Relaxed surfaces of CaBa2Rb6I12 (R-3)

Miller indices refer to the conventional cell with roughly a = 14.3 Å, c = 16.9 Å. A slab's termination, or an adsorbate's site, needn't be the most stable one. Unless it was free, the lattice is the bulk crystal's, which may come from another functional.

A (11-20) slab (4 Ba, 2 Ca, 24 I and 12 Rb atoms), relaxed in r2SCAN:
42
Lattice="10.0347 0 0 -0.6078 13.9615 0 0 0 28.9788" pbc="T T F"
I 3.959 4.59 8.158
Rb 2.949 13.522 8.352
I 0.586 1.907 8.515
Rb 1.66 7.586 8.553
I 4.042 10.181 9.086
I -0.023 11.394 9.235
Rb 7.287 3.685 9.466
I 8.209 7.202 9.681
I 6.294 13.816 10.073
Ba 7.024 10.25 10.641
Ca 9.912 0.024 10.869
Ba 2.467 3.615 10.999
I 2.896 0.232 11.884
I 1.701 6.732 12.084
I 9.468 2.616 12.589
I 5.432 4.14 12.56
Rb 2.207 10.394 12.553
I 8.665 12.077 13.259
I 5.624 8.839 13.396
Rb 8.361 6.269 13.469
Rb 6.169 0.735 13.779
Rb 3.561 6.246 15.2
Rb 1.37 0.712 15.509
I 3.499 12.103 15.582
I 0.459 8.866 15.719
I 4.299 2.841 16.419
I 0.263 4.365 16.39
Rb 6.916 10.548 16.426
I 8.03 0.249 16.895
I 6.835 6.749 17.094
Ba 7.264 3.365 17.979
Ca -0.181 6.957 18.11
Ba 2.099 10.692 18.338
I 2.829 7.126 18.905
I 0.915 13.74 19.298
Rb 2.444 3.295 19.512
I 9.146 9.548 19.744
I 5.081 10.761 19.893
Rb 7.463 13.356 20.426
I 9.145 5.074 20.464
Rb 6.174 7.42 20.627
I 5.772 2.391 20.82

A (11-20) slab (4 Ba, 2 Ca, 24 I and 12 Rb atoms), relaxed in r2SCAN:
42
Lattice="10.0347 0 0 -0.6078 13.9615 0 0 0 31.6303" pbc="T T F"
Rb 6.122 0.614 8.245
I 3.498 11.959 9.341
I 0.117 9.007 9.792
Rb 1.74 0.872 10.066
I 4.566 3.05 10.173
I 0.304 4.236 10.645
I 8.325 0.131 10.9
Rb 6.885 10.394 10.856
I 6.676 6.718 11.493
Ba 7.349 3.334 12.111
Ca 9.711 6.972 12.11
Ba 2.071 10.589 12.185
I 2.626 7.28 13.148
I 1.257 13.684 13.415
I 5.01 11.138 13.82
Rb 2.494 3.479 13.887
I 9.153 9.59 13.888
I 9.071 5.134 14.637
I 5.871 1.815 14.744
Rb 7.977 13.141 14.954
Rb 5.92 7.753 15.086
Rb 3.203 13.189 16.544
Rb 1.146 7.802 16.677
I 3.859 5.165 16.886
I 0.66 1.847 16.993
Rb 7.237 3.502 17.744
I -0.03 11.352 17.742
I 4.113 9.804 17.81
I 7.866 7.258 18.215
I 6.497 13.663 18.482
Ba 7.052 10.354 19.446
Ca 0.02 0.009 19.52
Ba 2.382 3.647 19.519
I 3.055 0.263 20.137
I 1.405 6.85 20.731
Rb 2.238 10.548 20.774
I 9.427 2.744 20.986
I 5.165 3.931 21.457
Rb 7.991 6.109 21.565
I 9.006 11.935 21.839
I 5.625 8.983 22.289
Rb 3.609 6.366 23.385

A (10-11) slab (4 Ba, 2 Ca, 24 I and 12 Rb atoms), relaxed in r2SCAN with the first 25 atoms held:
42
Lattice="10.0347 0 0 -0.3039 10.0301 0 0 0 36.2629" pbc="T T F"
I 8.462 6.369 12.4
I 2.102 8.983 12.743
Rb 6.653 3.07 13.479
I 3.224 4.901 13.841
Ba 1.859 1.916 14.626
Rb 5.344 7.845 14.617
I 8.915 0.019 15.024
Rb 0.532 6.672 15.744
I 4.801 1.086 16.056
I 7.271 5.21 16.446
I 0.94 3.254 17.585
I 3.41 7.378 17.975
Rb 7.68 1.792 18.288
I 9.331 8.445 19.007
Rb 2.867 0.619 19.415
Ba 6.352 6.548 19.405
I 4.987 3.563 20.19
Rb 1.559 5.394 20.552
I 5.806 9.511 21.289
I 9.784 2.095 21.631
Ca 8.819 9.09 22.028
I 8.159 6.055 22.426
I 1.798 8.67 22.768
Rb 6.349 2.757 23.505
I 2.92 4.588 23.867
I 3.786 7.785 7.98
I 9.611 8.585 8.984
Ba 6.595 6.961 9.501
Rb 3.192 0.817 9.597
I 5.163 3.943 10.028
Rb 1.873 5.846 10.553
I 6.071 9.805 11.422
I 0.195 2.404 11.516
Ca 9.12 9.436 11.956
Rb 5.135 7.491 24.447
Ba 1.583 1.586 24.723
I 8.364 9.662 25.107
Rb 0.032 6.144 25.681
I 4.518 0.573 26.019
I 6.747 5.013 26.43
I 0.62 3.016 27.584
Rb 7.303 1.888 27.89

A (02-21) slab (4 Ba, 2 Ca, 24 I and 12 Rb atoms), relaxed in r2SCAN with the first 16 atoms held:
42
Lattice="13.9747 0 0 -6.5509 12.3442 0 0 0 27.4421" pbc="T T F"
I 2.638 9.683 11.896
I 9.675 3.868 12.096
Rb 6.266 11.142 12.077
Ba 3.543 6.274 12.327
I -1.797 10.438 12.359
I 6.636 7.553 12.761
I 0.107 6.427 13.222
Rb -3.75 7.231 13.643
Rb 3.313 1.436 13.799
I -0.543 2.24 14.22
I 6.903 1.114 14.681
Ba 9.996 2.393 15.115
I -5.191 10.573 15.083
I 3.863 4.799 15.346
Rb 0.721 9.869 15.365
I 4.349 11.328 15.546
Rb 3.635 9.77 8.307
I -0.176 10.553 8.414
I 7.34 9.233 8.611
I 1.87 6.455 9.21
Ba -3.54 10.446 9.355
I 10.916 0.673 9.487
Rb 7.721 5.789 9.783
I -2.694 7.11 9.762
I 1.556 0.808 10.612
Rb -0.969 3.543 10.567
Ca 0.006 8.391 10.743
I 5.044 3.572 10.893
Rb 7.589 0.84 11.027
Rb 5.95 7.827 16.415
I 8.494 5.095 16.549
Ca 13.532 0.276 16.7
I -1.992 7.859 16.83
Rb 0.532 5.124 16.875
I 2.258 1.557 17.68
Rb 5.817 2.878 17.66
I 2.622 7.993 17.955
Ba -3.447 10.565 18.087
I 11.668 2.211 18.232
I -0.353 11.778 18.831
I 7.163 10.459 19.028
Rb 3.353 11.241 19.135

A (3-1-21) slab (6 Ba, 3 Ca, 36 I and 18 Rb atoms), relaxed in r2SCAN with the first 27 atoms held:
63
Lattice="10.0347 0 0 0.9117 22.1461 0 0 0 30.8139" pbc="T T F"
I 9.678 14.557 12.491
Rb 3.078 16.534 12.687
Rb 6.56 11.923 12.886
Rb 3.779 6.389 13.387
Rb 7.26 1.779 13.586
I 0.661 3.756 13.783
Ba 7.872 17.083 14.219
I 8.791 20.33 14.264
I 9.827 10.619 14.708
I 3.317 13.137 14.712
Rb 8.591 6.911 14.928
I 3.832 0.673 15.09
I 5.713 9.231 15.236
Ca 10.339 13.628 15.407
I 4.93 18.025 15.578
I 5.899 4.437 15.723
Rb 2.051 20.345 15.886
I 7.325 14.119 16.102
I 0.816 16.637 16.105
I 1.852 6.926 16.55
Ba 2.771 10.174 16.595
I 9.07 1.355 17.031
Rb 2.471 3.332 17.228
Rb 6.864 20.867 17.427
Rb 4.083 15.333 17.928
Rb 7.564 10.722 18.127
I 0.964 12.699 18.323
I 9.027 5.638 7.977
Rb 6.308 3.284 8.805
Rb 7.469 14.676 9.386
I 8.72 11.34 9.607
Ba 7.732 8.151 9.895
I 9.464 1.696 10.2
I 3.064 4.194 10.257
I 5.359 0.395 10.569
I 4.313 13.819 10.576
Rb 9.079 20.365 10.669
Ca 10.115 4.708 10.825
I 4.745 9.124 10.966
I 6.727 17.667 11.094
Rb 1.849 11.359 11.477
I 0.56 7.687 11.712
I 7.111 5.257 11.758
Ba 2.426 1.154 12.023
I 2.378 20.039 11.98
Ba 7.305 3.957 18.791
I 8.265 7.217 18.834
I 10.082 19.569 19.102
I 3.532 21.999 19.055
Rb 8.793 15.898 19.336
I 3.916 9.589 19.72
I 5.898 18.132 19.848
Ca 9.651 0.402 19.989
Rb 1.563 6.891 20.145
I 4.372 4.715 20.245
I 6.33 13.437 20.238
I 6.666 0.916 20.557
I 0.267 3.415 20.613
Ba 2.91 19.105 20.919
I 1.922 15.916 21.207
Rb 3.174 12.58 21.428
Rb 3.422 1.827 22.009
I 1.615 21.618 22.837
